Relaxed structures from a DFT study of Bi on Ir's site at the 1/2⟨110⟩ edge dislocation in Ir (Fm-3m)

They can include metastable forms and reference structures, such as a clean host or a free molecule. Learned potentials proposed many of the starting structures, and made any amorphous part.

The host after the guest has left (Ir744), relaxed in PBEsol with the first 506 atoms held:
744
Lattice="42.242 0 0 0.0701 26.5451 2.3458 0 0 9.383" pbc="T T T"
Ir 19.674 1.133 0.743
Ir 2.668 1.22 0.73
Ir 16.853 1.278 0.72
Ir 5.489 1.352 0.706
Ir 8.315 1.439 0.677
Ir 11.181 1.449 0.669
Ir 14.026 1.4 0.69
Ir 28.224 7.383 0.734
Ir 30.926 7.353 0.733
Ir 33.63 7.372 0.733
Ir 36.332 7.435 0.734
Ir 25.526 7.457 0.736
Ir 39.026 7.532 0.736
Ir 22.84 7.565 0.741
Ir 41.702 7.654 0.747
Ir 39.303 0.955 0.769
Ir 42.103 1.085 0.75
Ir 20.177 7.7 0.76
Ir 2.107 7.796 0.775
Ir 17.555 7.863 0.803
Ir 4.707 7.96 0.83
Ir 7.276 8.044 0.896
Ir 9.841 8.022 0.949
Ir 12.414 8.031 0.931
Ir 14.977 8.009 0.867
Ir 6.8 3.602 1.431
Ir 9.733 3.622 1.377
Ir 12.665 3.618 1.392
Ir 37.836 3.08 1.538
Ir 21.181 3.238 1.515
Ir 40.616 3.198 1.523
Ir 1.162 3.329 1.503
Ir 18.383 3.382 1.49
Ir 3.962 3.468 1.474
Ir 15.565 3.534 1.456
Ir 26.924 9.634 1.507
Ir 29.598 9.582 1.502
Ir 32.273 9.576 1.502
Ir 34.949 9.616 1.505
Ir 24.257 9.728 1.515
Ir 37.622 9.698 1.511
Ir 40.283 9.813 1.522
Ir 0.686 9.95 1.541
Ir 21.604 9.854 1.529
Ir 40.096 16.521 1.542
Ir 18.97 10.005 1.554
Ir 3.313 10.1 1.57
Ir 5.931 10.223 1.606
Ir 13.737 10.248 1.623
Ir 16.351 10.158 1.589
Ir 8.541 10.271 1.633
Ir 11.137 10.272 1.638
Ir 0.492 16.664 1.564
Ir 19.172 16.71 1.567
Ir 3.149 16.787 1.577
Ir 16.514 16.827 1.579
Ir 5.818 16.881 1.584
Ir 8.494 16.936 1.588
Ir 11.169 16.945 1.59
Ir 13.844 16.908 1.586
Ir 8.284 5.759 2.011
Ir 11.192 5.761 1.983
Ir 14.15 5.728 2.069
Ir 17.116 5.632 2.23
Ir 5.264 5.703 2.182
Ir 30.916 5.138 2.314
Ir 25.435 5.249 2.306
Ir 28.178 5.171 2.312
Ir 33.652 5.159 2.313
Ir 36.393 5.227 2.308
Ir 39.138 5.327 2.3
Ir 22.684 5.359 2.296
Ir 41.892 5.447 2.288
Ir 19.923 5.49 2.277
Ir 2.424 5.579 2.26
Ir 36.253 11.873 2.282
Ir 22.99 12.017 2.301
Ir 38.904 11.98 2.296
Ir 41.544 12.115 2.315
Ir 20.355 12.164 2.323
Ir 1.937 12.261 2.339
Ir 41.312 18.822 2.337
Ir 40.864 25.39 2.347
Ir 1.424 25.523 2.329
Ir 4.221 25.648 2.309
Ir 18.241 25.573 2.321
Ir 7.017 25.749 2.291
Ir 15.44 25.696 2.301
Ir 9.823 25.798 2.282
Ir 12.638 25.779 2.285
Ir 17.726 12.317 2.352
Ir 4.569 12.395 2.368
Ir 15.094 12.433 2.383
Ir 7.204 12.476 2.398
Ir 9.835 12.503 2.415
Ir 12.462 12.49 2.409
Ir 1.739 18.95 2.353
Ir 17.926 18.993 2.353
Ir 4.428 19.056 2.357
Ir 7.128 19.131 2.358
Ir 15.235 19.091 2.356
Ir 9.832 19.166 2.358
Ir 12.534 19.152 2.358
Ir 6.901 1.404 3.036
Ir 12.611 1.437 3.022
Ir 9.741 1.451 3.015
Ir 40.702 1.019 3.105
Ir 1.263 1.153 3.086
Ir 18.266 1.205 3.077
Ir 4.078 1.289 3.065
Ir 15.44 1.345 3.052
Ir 26.874 7.415 3.08
Ir 29.575 7.362 3.079
Ir 32.278 7.357 3.079
Ir 34.981 7.399 3.079
Ir 24.181 7.507 3.083
Ir 37.68 7.48 3.08
Ir 21.505 7.63 3.094
Ir 40.367 7.59 3.086
Ir 0.788 7.722 3.104
Ir 18.86 7.777 3.123
Ir 3.413 7.877 3.145
Ir 40.161 14.284 3.102
Ir 0.554 14.429 3.126
Ir 19.109 14.479 3.132
Ir 3.196 14.561 3.144
Ir 16.465 14.604 3.149
Ir 0.226 21.094 3.146
Ir 2.979 21.211 3.135
Ir 5.723 21.307 3.128
Ir 13.938 21.339 3.125
Ir 16.682 21.254 3.132
Ir 8.463 21.368 3.123
Ir 11.2 21.38 3.123
Ir 16.264 7.949 3.179
Ir 5.994 8.019 3.209
Ir 13.695 8.034 3.247
Ir 5.849 14.661 3.157
Ir 8.505 14.715 3.168
Ir 11.159 14.723 3.171
Ir 13.813 14.687 3.163
Ir 8.557 8.041 3.273
Ir 11.129 8.018 3.297
Ir 8.262 3.624 3.741
Ir 11.193 3.619 3.722
Ir 19.783 3.308 3.849
Ir 2.56 3.398 3.836
Ir 5.374 3.54 3.803
Ir 16.979 3.456 3.82
Ir 14.134 3.597 3.773
Ir 28.261 9.602 3.85
Ir 30.936 9.573 3.847
Ir 33.611 9.59 3.849
Ir 36.449 3.028 3.89
Ir 39.225 3.137 3.877
Ir 22.576 3.172 3.871
Ir 42.009 3.262 3.859
Ir 25.59 9.676 3.856
Ir 36.286 9.652 3.853
Ir 22.928 9.787 3.867
Ir 38.954 9.752 3.861
Ir 20.285 9.927 3.886
Ir 41.608 9.879 3.876
Ir 2.001 10.024 3.9
Ir 17.659 10.085 3.916
Ir 4.623 10.17 3.934
Ir 41.413 16.594 3.9
Ir 1.818 16.728 3.917
Ir 4.482 16.838 3.927
Ir 17.845 16.773 3.92
Ir 7.156 16.914 3.933
Ir 9.832 16.946 3.935
Ir 12.507 16.933 3.934
Ir 15.18 16.873 3.929
Ir 40.962 23.214 3.93
Ir 1.507 23.342 3.911
Ir 18.154 23.39 3.906
Ir 4.286 23.459 3.897
Ir 7.058 23.548 3.886
Ir 15.374 23.501 3.892
Ir 9.83 23.593 3.882
Ir 12.601 23.575 3.884
Ir 15.043 10.213 3.953
Ir 7.238 10.257 3.968
Ir 9.84 10.274 3.984
Ir 12.435 10.265 3.979
Ir 9.744 5.763 4.33
Ir 6.777 5.737 4.43
Ir 12.648 5.752 4.35
Ir 15.676 5.691 4.517
Ir 24.061 5.301 4.647
Ir 37.765 5.274 4.65
Ir 21.305 5.423 4.634
Ir 40.514 5.385 4.641
Ir 1.031 5.513 4.623
Ir 3.833 5.646 4.58
Ir 18.526 5.561 4.604
Ir 37.58 11.921 4.634
Ir 5.619 25.703 4.646
Ir 14.04 25.745 4.637
Ir 8.418 25.781 4.63
Ir 11.232 25.798 4.628
Ir 29.547 5.148 4.66
Ir 32.284 5.142 4.66
Ir 26.807 5.205 4.655
Ir 35.022 5.188 4.657
Ir 40.225 12.045 4.651
Ir 21.671 12.089 4.657
Ir 0.62 12.187 4.672
Ir 19.04 12.241 4.683
Ir 3.253 12.332 4.699
Ir 5.886 12.443 4.729
Ir 16.41 12.382 4.713
Ir 13.778 12.468 4.744
Ir 0.401 18.888 4.692
Ir 3.081 19.006 4.701
Ir 16.582 19.046 4.701
Ir 5.777 19.098 4.703
Ir 13.885 19.127 4.703
Ir 8.48 19.154 4.704
Ir 11.183 19.165 4.704
Ir 39.46 25.323 4.703
Ir 19.644 25.504 4.677
Ir 42.266 25.457 4.684
Ir 2.823 25.587 4.665
Ir 16.84 25.638 4.656
Ir 8.52 12.495 4.755
Ir 11.148 12.501 4.761
Ir 19.675 1.132 5.434
Ir 42.103 1.085 5.442
Ir 2.668 1.22 5.422
Ir 16.853 1.279 5.411
Ir 5.489 1.353 5.398
Ir 8.315 1.439 5.369
Ir 11.181 1.449 5.36
Ir 14.027 1.4 5.381
Ir 28.224 7.383 5.425
Ir 30.926 7.353 5.424
Ir 33.63 7.372 5.425
Ir 36.332 7.435 5.425
Ir 25.526 7.457 5.427
Ir 39.026 7.532 5.428
Ir 22.84 7.565 5.433
Ir 41.702 7.653 5.439
Ir 38.845 14.211 5.434
Ir 39.303 0.955 5.46
Ir 20.177 7.7 5.451
Ir 2.107 7.796 5.467
Ir 17.555 7.863 5.494
Ir 4.706 7.96 5.521
Ir 20.427 14.406 5.467
Ir 41.478 14.357 5.46
Ir 1.874 14.498 5.481
Ir 17.789 14.546 5.487
Ir 4.521 14.617 5.497
Ir 7.177 14.694 5.509
Ir 9.832 14.725 5.517
Ir 12.485 14.711 5.514
Ir 15.139 14.652 5.502
Ir 41.089 21.03 5.501
Ir 1.604 21.155 5.486
Ir 18.057 21.2 5.483
Ir 4.352 21.263 5.477
Ir 7.094 21.343 5.471
Ir 15.309 21.3 5.474
Ir 9.832 21.38 5.468
Ir 12.568 21.366 5.469
Ir 7.276 8.044 5.588
Ir 9.841 8.022 5.641
Ir 12.414 8.031 5.622
Ir 14.977 8.009 5.559
Ir 15.564 3.534 6.148
Ir 6.8 3.602 6.122
Ir 9.733 3.622 6.068
Ir 12.665 3.618 6.084
Ir 37.836 3.08 6.229
Ir 21.181 3.238 6.207
Ir 40.616 3.198 6.214
Ir 1.162 3.329 6.194
Ir 18.384 3.381 6.181
Ir 3.962 3.468 6.166
Ir 26.924 9.634 6.198
Ir 29.598 9.582 6.194
Ir 32.273 9.576 6.193
Ir 34.949 9.616 6.197
Ir 24.257 9.728 6.206
Ir 37.622 9.698 6.203
Ir 40.283 9.813 6.213
Ir 0.686 9.95 6.232
Ir 21.604 9.854 6.221
Ir 18.97 10.005 6.245
Ir 40.096 16.521 6.234
Ir 2.897 23.403 6.249
Ir 16.763 23.449 6.244
Ir 5.673 23.508 6.236
Ir 13.988 23.544 6.232
Ir 8.444 23.577 6.229
Ir 11.215 23.592 6.228
Ir 3.313 10.1 6.262
Ir 5.931 10.223 6.298
Ir 13.737 10.248 6.314
Ir 16.351 10.158 6.28
Ir 8.541 10.271 6.324
Ir 11.137 10.272 6.33
Ir 0.492 16.664 6.256
Ir 19.172 16.71 6.259
Ir 3.149 16.787 6.269
Ir 16.514 16.827 6.271
Ir 5.818 16.881 6.276
Ir 8.494 16.936 6.28
Ir 11.169 16.945 6.281
Ir 13.844 16.908 6.277
Ir 0.115 23.28 6.266
Ir 8.284 5.759 6.702
Ir 11.192 5.761 6.675
Ir 14.15 5.728 6.76
Ir 17.116 5.632 6.922
Ir 5.264 5.703 6.873
Ir 30.916 5.138 7.006
Ir 25.435 5.249 6.998
Ir 28.178 5.17 7.004
Ir 33.652 5.159 7.005
Ir 36.393 5.227 7
Ir 39.138 5.327 6.992
Ir 22.684 5.359 6.987
Ir 41.892 5.447 6.98
Ir 19.923 5.49 6.968
Ir 2.424 5.579 6.952
Ir 36.253 11.873 6.973
Ir 22.99 12.017 6.993
Ir 38.904 11.98 6.988
Ir 41.544 12.115 7.006
Ir 20.355 12.164 7.015
Ir 1.936 12.261 7.031
Ir 17.726 12.317 7.043
Ir 41.312 18.822 7.029
Ir 1.739 18.95 7.044
Ir 17.926 18.993 7.044
Ir 4.428 19.056 7.048
Ir 7.128 19.131 7.049
Ir 15.235 19.091 7.048
Ir 9.832 19.166 7.05
Ir 12.534 19.152 7.049
Ir 40.864 25.39 7.039
Ir 1.424 25.523 7.02
Ir 4.221 25.648 7.001
Ir 18.241 25.573 7.013
Ir 7.017 25.749 6.983
Ir 15.441 25.696 6.992
Ir 9.823 25.798 6.973
Ir 12.638 25.779 6.977
Ir 4.569 12.395 7.059
Ir 15.094 12.433 7.075
Ir 7.204 12.476 7.089
Ir 9.835 12.503 7.106
Ir 12.462 12.49 7.101
Ir 15.44 1.345 7.743
Ir 6.901 1.405 7.728
Ir 12.611 1.437 7.714
Ir 9.741 1.451 7.706
Ir 40.702 1.019 7.797
Ir 1.264 1.153 7.778
Ir 18.266 1.205 7.769
Ir 4.078 1.289 7.756
Ir 26.874 7.415 7.772
Ir 29.575 7.362 7.77
Ir 32.278 7.357 7.77
Ir 34.981 7.399 7.771
Ir 24.181 7.507 7.775
Ir 37.68 7.48 7.772
Ir 21.505 7.63 7.786
Ir 40.367 7.59 7.777
Ir 0.788 7.722 7.796
Ir 18.86 7.777 7.815
Ir 3.413 7.877 7.837
Ir 40.161 14.284 7.794
Ir 0.554 14.429 7.817
Ir 19.109 14.479 7.824
Ir 3.196 14.561 7.835
Ir 16.465 14.604 7.841
Ir 5.849 14.661 7.849
Ir 0.226 21.094 7.838
Ir 2.979 21.211 7.827
Ir 5.723 21.307 7.819
Ir 13.938 21.339 7.817
Ir 16.682 21.254 7.824
Ir 8.463 21.368 7.815
Ir 11.2 21.38 7.814
Ir 16.264 7.949 7.87
Ir 5.994 8.019 7.9
Ir 13.695 8.034 7.938
Ir 8.505 14.715 7.86
Ir 11.159 14.723 7.863
Ir 13.813 14.687 7.855
Ir 8.558 8.041 7.964
Ir 11.129 8.018 7.988
Ir 8.262 3.625 8.433
Ir 11.194 3.619 8.413
Ir 19.783 3.308 8.541
Ir 2.56 3.398 8.527
Ir 5.374 3.54 8.494
Ir 16.979 3.456 8.511
Ir 14.134 3.597 8.465
Ir 28.261 9.602 8.542
Ir 30.935 9.573 8.539
Ir 33.611 9.59 8.54
Ir 25.59 9.676 8.547
Ir 36.286 9.652 8.545
Ir 36.449 3.028 8.582
Ir 39.225 3.137 8.568
Ir 22.576 3.172 8.562
Ir 42.009 3.262 8.551
Ir 22.928 9.787 8.558
Ir 38.954 9.752 8.553
Ir 20.285 9.927 8.577
Ir 41.608 9.879 8.567
Ir 2.001 10.024 8.591
Ir 17.659 10.085 8.608
Ir 4.623 10.17 8.625
Ir 15.043 10.213 8.644
Ir 41.413 16.594 8.592
Ir 1.818 16.728 8.609
Ir 4.482 16.838 8.619
Ir 17.845 16.773 8.612
Ir 7.156 16.914 8.624
Ir 9.832 16.946 8.627
Ir 12.507 16.933 8.625
Ir 15.18 16.873 8.62
Ir 40.962 23.214 8.622
Ir 1.507 23.342 8.603
Ir 18.154 23.39 8.598
Ir 4.286 23.459 8.588
Ir 7.058 23.548 8.577
Ir 15.374 23.501 8.583
Ir 9.83 23.593 8.574
Ir 12.601 23.575 8.575
Ir 7.238 10.257 8.659
Ir 9.84 10.274 8.675
Ir 12.435 10.265 8.671
Ir 9.744 5.764 9.022
Ir 12.648 5.752 9.041
Ir 6.776 5.737 9.122
Ir 15.676 5.691 9.209
Ir 26.807 5.205 9.347
Ir 35.022 5.188 9.348
Ir 24.061 5.301 9.339
Ir 37.765 5.274 9.342
Ir 21.305 5.423 9.326
Ir 40.515 5.385 9.332
Ir 1.031 5.513 9.315
Ir 3.833 5.646 9.271
Ir 18.526 5.561 9.295
Ir 37.58 11.921 9.326
Ir 40.225 12.045 9.342
Ir 21.671 12.089 9.349
Ir 16.84 25.638 9.348
Ir 5.619 25.703 9.337
Ir 14.04 25.745 9.329
Ir 8.418 25.781 9.322
Ir 11.232 25.798 9.319
Ir 29.547 5.148 9.351
Ir 32.284 5.142 9.352
Ir 0.62 12.187 9.363
Ir 19.04 12.241 9.374
Ir 3.253 12.332 9.39
Ir 5.886 12.443 9.421
Ir 16.41 12.382 9.404
Ir 8.52 12.495 9.446
Ir 13.777 12.468 9.436
Ir 0.401 18.888 9.384
Ir 3.081 19.006 9.393
Ir 16.582 19.046 9.392
Ir 5.777 19.098 9.395
Ir 13.885 19.127 9.395
Ir 8.48 19.154 9.395
Ir 11.183 19.165 9.395
Ir 39.46 25.323 9.395
Ir 19.644 25.504 9.369
Ir 42.266 25.457 9.375
Ir 2.823 25.587 9.356
Ir 11.148 12.501 9.452
Ir 38.845 14.211 10.126
Ir 20.427 14.406 10.159
Ir 41.478 14.357 10.152
Ir 1.874 14.498 10.172
Ir 17.789 14.546 10.179
Ir 4.521 14.617 10.188
Ir 7.177 14.694 10.201
Ir 9.832 14.725 10.209
Ir 12.485 14.711 10.206
Ir 15.139 14.652 10.194
Ir 41.089 21.03 10.192
Ir 1.604 21.155 10.178
Ir 18.057 21.2 10.175
Ir 4.352 21.263 10.168
Ir 7.094 21.343 10.162
Ir 15.309 21.3 10.166
Ir 9.832 21.38 10.16
Ir 12.568 21.366 10.161
Ir 2.897 23.403 10.941
Ir 16.763 23.449 10.936
Ir 5.673 23.508 10.928
Ir 13.988 23.544 10.924
Ir 8.444 23.577 10.92
Ir 11.215 23.592 10.92
Ir 0.115 23.28 10.957
Ir 30.897 0.721 0.81
Ir 33.709 0.748 0.805
Ir 28.086 0.762 0.803
Ir 36.507 0.834 0.788
Ir 25.285 0.861 0.784
Ir 22.483 0.992 0.763
Ir 26.747 3.003 1.547
Ir 35.063 2.984 1.55
Ir 23.969 3.109 1.534
Ir 32.252 16.248 1.453
Ir 27.051 16.293 1.477
Ir 29.657 16.253 1.454
Ir 34.857 16.273 1.473
Ir 24.436 16.408 1.513
Ir 37.473 16.372 1.508
Ir 21.813 16.566 1.546
Ir 29.52 2.938 1.554
Ir 32.292 2.931 1.555
Ir 30.959 18.504 2.136
Ir 25.824 18.547 2.245
Ir 28.39 18.485 2.177
Ir 33.529 18.476 2.171
Ir 36.094 18.517 2.238
Ir 28.289 11.823 2.271
Ir 30.942 11.795 2.265
Ir 33.597 11.811 2.27
Ir 25.635 11.898 2.285
Ir 23.234 18.714 2.305
Ir 38.68 18.671 2.3
Ir 20.597 18.867 2.338
Ir 21.048 25.434 2.341
Ir 29.523 25.078 2.418
Ir 32.396 25.072 2.421
Ir 35.229 25.131 2.395
Ir 26.691 25.155 2.391
Ir 23.865 25.289 2.364
Ir 38.052 25.254 2.368
Ir 29.635 14.026 3.024
Ir 32.262 14.019 3.022
Ir 27.004 14.073 3.047
Ir 34.894 14.054 3.043
Ir 26.685 0.806 3.14
Ir 35.109 0.785 3.143
Ir 23.885 0.924 3.12
Ir 37.904 0.892 3.124
Ir 21.08 1.062 3.099
Ir 37.529 14.145 3.074
Ir 24.372 14.179 3.079
Ir 21.742 14.33 3.109
Ir 19.435 21.14 3.143
Ir 29.49 0.734 3.154
Ir 32.305 0.726 3.155
Ir 36.878 20.834 3.234
Ir 25.02 20.865 3.224
Ir 22.202 21.005 3.166
Ir 39.701 20.964 3.17
Ir 28.018 20.782 3.395
Ir 33.869 20.767 3.408
Ir 30.95 20.759 3.455
Ir 30.955 16.248 3.797
Ir 25.744 16.341 3.84
Ir 28.356 16.265 3.808
Ir 33.552 16.253 3.806
Ir 36.164 16.313 3.836
Ir 30.906 2.926 3.901
Ir 28.134 2.964 3.898
Ir 33.677 2.951 3.899
Ir 25.359 3.052 3.887
Ir 38.783 16.446 3.872
Ir 23.126 16.487 3.877
Ir 20.495 16.641 3.904
Ir 20.944 23.258 3.925
Ir 35.337 22.936 3.996
Ir 26.571 22.962 3.99
Ir 23.744 23.112 3.952
Ir 38.165 23.075 3.957
Ir 29.487 22.902 4.053
Ir 32.415 22.898 4.057
Ir 29.672 18.494 4.495
Ir 32.246 18.495 4.49
Ir 34.811 18.481 4.55
Ir 29.616 11.803 4.612
Ir 32.269 11.797 4.612
Ir 34.925 11.836 4.621
Ir 26.962 11.855 4.623
Ir 24.311 11.953 4.638
Ir 27.108 18.5 4.556
Ir 24.534 18.625 4.623
Ir 37.383 18.586 4.617
Ir 39.991 18.75 4.668
Ir 21.921 18.794 4.671
Ir 19.264 18.933 4.693
Ir 25.278 25.217 4.722
Ir 36.641 25.187 4.726
Ir 22.454 25.363 4.698
Ir 28.104 25.106 4.753
Ir 30.959 25.071 4.769
Ir 33.817 25.09 4.756
Ir 28.32 14.043 5.379
Ir 30.949 14.018 5.366
Ir 33.577 14.03 5.376
Ir 25.687 14.119 5.409
Ir 36.212 14.091 5.404
Ir 23.057 14.252 5.44
Ir 30.897 0.721 5.502
Ir 33.708 0.748 5.497
Ir 28.086 0.762 5.494
Ir 36.507 0.834 5.48
Ir 25.285 0.861 5.476
Ir 22.483 0.992 5.455
Ir 23.604 20.934 5.532
Ir 38.296 20.896 5.538
Ir 20.815 21.075 5.498
Ir 26.494 20.816 5.648
Ir 35.39 20.793 5.665
Ir 29.5 20.764 5.788
Ir 32.397 20.758 5.793
Ir 32.252 16.247 6.144
Ir 29.657 16.253 6.146
Ir 29.52 2.938 6.246
Ir 32.292 2.931 6.246
Ir 26.747 3.003 6.239
Ir 35.063 2.984 6.241
Ir 23.969 3.109 6.225
Ir 27.051 16.293 6.168
Ir 34.857 16.273 6.164
Ir 24.436 16.408 6.205
Ir 37.473 16.372 6.2
Ir 21.813 16.566 6.237
Ir 25.151 23.036 6.314
Ir 36.757 23.004 6.319
Ir 39.565 23.145 6.288
Ir 22.343 23.186 6.283
Ir 19.548 23.326 6.261
Ir 28.016 22.913 6.369
Ir 30.951 22.902 6.408
Ir 33.888 22.9 6.376
Ir 30.959 18.504 6.828
Ir 25.823 18.546 6.936
Ir 28.39 18.486 6.868
Ir 33.529 18.476 6.863
Ir 36.094 18.517 6.93
Ir 28.289 11.823 6.963
Ir 30.942 11.795 6.956
Ir 33.597 11.811 6.961
Ir 25.635 11.898 6.976
Ir 23.234 18.714 6.996
Ir 38.68 18.671 6.991
Ir 20.597 18.867 7.03
Ir 21.048 25.434 7.033
Ir 29.524 25.079 7.11
Ir 32.395 25.072 7.112
Ir 35.229 25.132 7.087
Ir 26.691 25.155 7.082
Ir 23.865 25.289 7.055
Ir 38.052 25.254 7.06
Ir 29.635 14.026 7.715
Ir 32.262 14.02 7.714
Ir 27.004 14.074 7.738
Ir 34.894 14.054 7.734
Ir 29.49 0.733 7.845
Ir 32.305 0.726 7.847
Ir 26.685 0.806 7.831
Ir 35.109 0.785 7.835
Ir 23.885 0.924 7.811
Ir 37.904 0.892 7.816
Ir 21.08 1.062 7.791
Ir 37.529 14.145 7.765
Ir 24.372 14.179 7.771
Ir 21.742 14.33 7.8
Ir 19.435 21.14 7.835
Ir 36.878 20.834 7.925
Ir 25.019 20.865 7.914
Ir 22.202 21.005 7.857
Ir 39.701 20.964 7.861
Ir 28.022 20.782 8.09
Ir 30.949 20.759 8.145
Ir 33.869 20.767 8.1
Ir 30.954 16.249 8.488
Ir 25.744 16.341 8.532
Ir 28.356 16.266 8.5
Ir 33.552 16.253 8.497
Ir 36.164 16.313 8.527
Ir 30.906 2.926 8.592
Ir 28.134 2.964 8.589
Ir 33.677 2.951 8.591
Ir 25.359 3.052 8.578
Ir 38.783 16.445 8.563
Ir 23.126 16.487 8.568
Ir 20.495 16.641 8.595
Ir 23.744 23.112 8.644
Ir 38.165 23.075 8.649
Ir 20.944 23.258 8.617
Ir 29.489 22.903 8.746
Ir 32.414 22.898 8.748
Ir 35.337 22.936 8.688
Ir 26.57 22.961 8.68
Ir 27.108 18.499 9.248
Ir 29.672 18.497 9.186
Ir 32.246 18.494 9.182
Ir 34.811 18.481 9.241
Ir 29.616 11.804 9.304
Ir 32.269 11.797 9.303
Ir 34.925 11.836 9.313
Ir 26.962 11.855 9.315
Ir 24.311 11.953 9.329
Ir 24.534 18.625 9.314
Ir 37.383 18.586 9.308
Ir 39.991 18.75 9.359
Ir 21.921 18.794 9.362
Ir 19.264 18.933 9.385
Ir 28.104 25.106 9.444
Ir 33.816 25.09 9.447
Ir 25.278 25.217 9.413
Ir 36.641 25.188 9.417
Ir 22.454 25.363 9.389
Ir 30.959 25.071 9.461
Ir 28.32 14.044 10.07
Ir 30.949 14.018 10.057
Ir 33.577 14.031 10.067
Ir 25.687 14.119 10.1
Ir 36.212 14.091 10.095
Ir 23.057 14.252 10.132
Ir 23.604 20.934 10.224
Ir 38.296 20.896 10.23
Ir 20.815 21.074 10.189
Ir 26.491 20.816 10.337
Ir 35.39 20.794 10.357
Ir 29.502 20.764 10.481
Ir 32.397 20.758 10.484
Ir 25.151 23.037 11.006
Ir 36.757 23.004 11.011
Ir 39.565 23.145 10.979
Ir 22.343 23.186 10.975
Ir 19.548 23.326 10.952
Ir 28.014 22.912 11.059
Ir 30.953 22.902 11.1
Ir 33.887 22.9 11.067
